Relaxed structures from a DFT study of these cases:
- Hf in place of one Co atom 0.2 Å below the Al/Co-terminated CoAl(110) surface
- Hf in place of one Co atom 2.1 Å below the Al/Co-terminated CoAl(110) surface
- Hf in place of one Co atom 4.1 Å below the Al/Co-terminated CoAl(110) surface

They can include metastable forms, forms that only their symmetry keeps from distorting, and reference structures, such as a clean host or a free molecule. Many lattices were held, and may come from another functional. Learned potentials proposed many of the starting structures, and made any amorphous part.

A slab (36 Al, 35 Co and 1 Hf atoms), relaxed in rev-vdW-DF2 with the first 24 atoms held:
72
Lattice="8.509 0 0 -2.8363 8.0223 0 0 0 23.5" pbc="T T F"
Al 0 0 5.5
Co 6.145 0.669 5.5
Al 3.782 1.337 5.5
Co 1.418 2.006 5.5
Al -0.945 2.674 5.5
Co 5.2 3.343 5.5
Al 2.836 4.011 5.5
Co 0.473 4.68 5.5
Al -1.891 5.348 5.5
Co 4.255 6.017 5.5
Al 1.891 6.685 5.5
Co -0.473 7.354 5.5
Co 4.255 0 7.506
Al 1.891 0.669 7.506
Co -0.473 1.337 7.506
Al 5.673 2.006 7.506
Co 3.309 2.674 7.506
Al 0.945 3.343 7.506
Co -1.418 4.011 7.506
Al 4.727 4.68 7.506
Co 2.364 5.348 7.506
Al 0 6.017 7.506
Co -2.364 6.685 7.506
Al 3.782 7.354 7.506
Al 0 0 9.507
Co 6.145 0.67 9.512
Al 3.781 1.339 9.499
Co 1.416 2.007 9.512
Al -0.945 2.673 9.509
Co 5.201 3.344 9.515
Al 2.836 4.011 9.501
Co 0.471 4.678 9.515
Al -1.891 5.349 9.509
Co 4.256 6.015 9.512
Al 1.892 6.683 9.499
Co -0.473 7.352 9.512
Co 4.255 0 11.49
Al 1.884 0.668 11.514
Co -0.469 1.337 11.52
Al 5.674 2.013 11.527
Co 3.305 2.676 11.501
Al 0.942 3.347 11.532
Co -1.418 4.011 11.514
Al 4.731 4.675 11.532
Co 2.367 5.346 11.501
Al -0.002 6.009 11.527
Co 6.142 6.685 11.52
Al 3.789 7.354 11.514
Co 6.168 0.664 13.494
Al 3.784 1.329 13.482
Co 1.424 1.995 13.513
Al -0.946 2.689 13.533
Co 5.222 3.349 13.547
Al 2.836 4.011 13.518
Co 0.45 4.673 13.548
Al 6.618 5.333 13.532
Co 4.249 6.027 13.513
Al 1.888 6.693 13.482
Co -0.495 7.358 13.494
Al 0.001 -0.001 13.578
Co 4.255 0.001 15.386
Co 3.387 2.614 15.419
Co 2.285 5.408 15.42
Co -0.495 1.476 15.481
Co 6.168 6.545 15.481
Al 5.607 1.827 15.631
Al 1.176 3.292 15.639
Al 4.496 4.73 15.639
Al 0.067 6.197 15.632
Al 1.867 0.656 15.661
Al 3.806 7.366 15.661
Hf -1.418 4.013 16.066

A slab (36 Al, 35 Co and 1 Hf atoms), relaxed in rev-vdW-DF2 with the first 24 atoms held:
72
Lattice="8.509 0 0 -2.8363 8.0223 0 0 0 23.5" pbc="T T F"
Al 0 0 5.5
Co 6.145 0.669 5.5
Al 3.782 1.337 5.5
Co 1.418 2.006 5.5
Al -0.945 2.674 5.5
Co 5.2 3.343 5.5
Al 2.836 4.011 5.5
Co 0.473 4.68 5.5
Al -1.891 5.348 5.5
Co 4.255 6.017 5.5
Al 1.891 6.685 5.5
Co -0.473 7.354 5.5
Co 4.255 0 7.506
Al 1.891 0.669 7.506
Co -0.473 1.337 7.506
Al 5.673 2.006 7.506
Co 3.309 2.674 7.506
Al 0.945 3.343 7.506
Co -1.418 4.011 7.506
Al 4.727 4.68 7.506
Co 2.364 5.348 7.506
Al 0 6.017 7.506
Co -2.364 6.685 7.506
Al 3.782 7.354 7.506
Co 6.144 0.673 9.517
Al 3.786 1.338 9.499
Co 1.418 2.006 9.51
Al 7.56 2.674 9.499
Co 5.202 3.339 9.517
Al 2.834 4.016 9.511
Co 0.468 4.678 9.508
Al -1.892 5.353 9.511
Co 4.255 6.017 9.519
Al 1.892 6.681 9.511
Co -0.467 7.356 9.507
Al -2.834 8.019 9.511
Co 4.247 0.014 11.51
Al 1.894 0.67 11.508
Co 8.028 1.351 11.503
Co 3.318 2.661 11.503
Al 0.943 3.342 11.508
Co -1.41 3.998 11.51
Al 4.734 4.668 11.512
Co 2.373 5.352 11.543
Al 0 6.018 11.509
Co 6.137 6.682 11.543
Al 3.776 7.366 11.512
Al 5.673 2.006 11.565
Al 0.075 0.133 13.514
Co 6.157 0.609 13.543
Co 1.419 2.006 13.502
Co 5.189 3.404 13.543
Al 2.763 3.879 13.515
Co 0.51 4.653 13.522
Al -1.723 5.307 13.523
Al 1.724 6.728 13.524
Co -0.509 7.382 13.522
Al 3.801 1.348 13.563
Al 7.545 2.665 13.564
Hf 4.255 6.018 13.977
Co 8.022 1.298 15.492
Co 3.326 2.715 15.492
Co -1.423 4.025 15.495
Co 2.448 5.367 15.493
Co 6.063 6.668 15.492
Co 1.425 8.011 15.495
Al 0.001 6.018 15.646
Al 1.912 0.703 15.658
Al 5.674 2.007 15.688
Al 0.927 3.311 15.659
Al 4.805 4.517 16.227
Al 3.706 7.52 16.226

A slab (36 Al, 35 Co and 1 Hf atoms), relaxed in rev-vdW-DF2 with the first 24 atoms held:
72
Lattice="8.509 0 0 -2.8363 8.0223 0 0 0 23.5" pbc="T T F"
Al 0 0 5.5
Co 6.145 0.669 5.5
Al 3.782 1.337 5.5
Co 1.418 2.006 5.5
Al -0.945 2.674 5.5
Co 5.2 3.343 5.5
Al 2.836 4.011 5.5
Co 0.473 4.68 5.5
Al -1.891 5.348 5.5
Co 4.255 6.017 5.5
Al 1.891 6.685 5.5
Co -0.473 7.354 5.5
Co 4.255 0 7.506
Al 1.891 0.669 7.506
Co -0.473 1.337 7.506
Al 5.673 2.006 7.506
Co 3.309 2.674 7.506
Al 0.945 3.343 7.506
Co -1.418 4.011 7.506
Al 4.727 4.68 7.506
Co 2.364 5.348 7.506
Al 0 6.017 7.506
Co -2.364 6.685 7.506
Al 3.782 7.354 7.506
Al 3.755 1.406 9.422
Al 1.918 6.616 9.423
Al 0 0 9.506
Co 1.401 2.019 9.528
Al 7.557 2.671 9.509
Co 5.197 3.362 9.525
Co 0.475 4.66 9.525
Al -1.884 5.352 9.509
Co 4.272 6.004 9.528
Co 6.111 0.656 9.573
Al 2.836 4.011 9.555
Co -0.439 7.366 9.573
Co -1.418 4.012 11.55
Al 1.711 0.728 11.56
Co 7.989 1.359 11.554
Al 5.742 2.159 11.559
Co 3.323 2.614 11.58
Al 0.961 3.347 11.579
Al 4.712 4.675 11.578
Co 2.349 5.408 11.58
Al -0.069 5.864 11.559
Co -2.316 6.663 11.554
Al 3.962 7.293 11.56
Hf 4.255 0.001 11.67
Co 6.08 0.645 13.499
Co -0.408 7.378 13.499
Al 0 0 13.615
Co 1.396 2.015 13.587
Al 7.553 2.665 13.616
Co 5.201 3.364 13.588
Al 2.836 4.011 13.634
Co 0.472 4.658 13.588
Al -1.88 5.358 13.616
Co 4.276 6.006 13.587
Al 3.737 1.463 13.839
Al 1.936 6.559 13.838
Co 8.034 1.326 15.53
Co -1.418 4.011 15.519
Co -2.362 6.697 15.53
Co 4.255 0 15.608
Co 3.279 2.754 15.66
Co 2.394 5.268 15.659
Al 1.887 0.669 15.764
Al 5.681 2.011 15.766
Al 0.906 3.33 15.77
Al 4.766 4.692 15.769
Al -0.009 6.012 15.767
Al 3.786 7.353 15.764
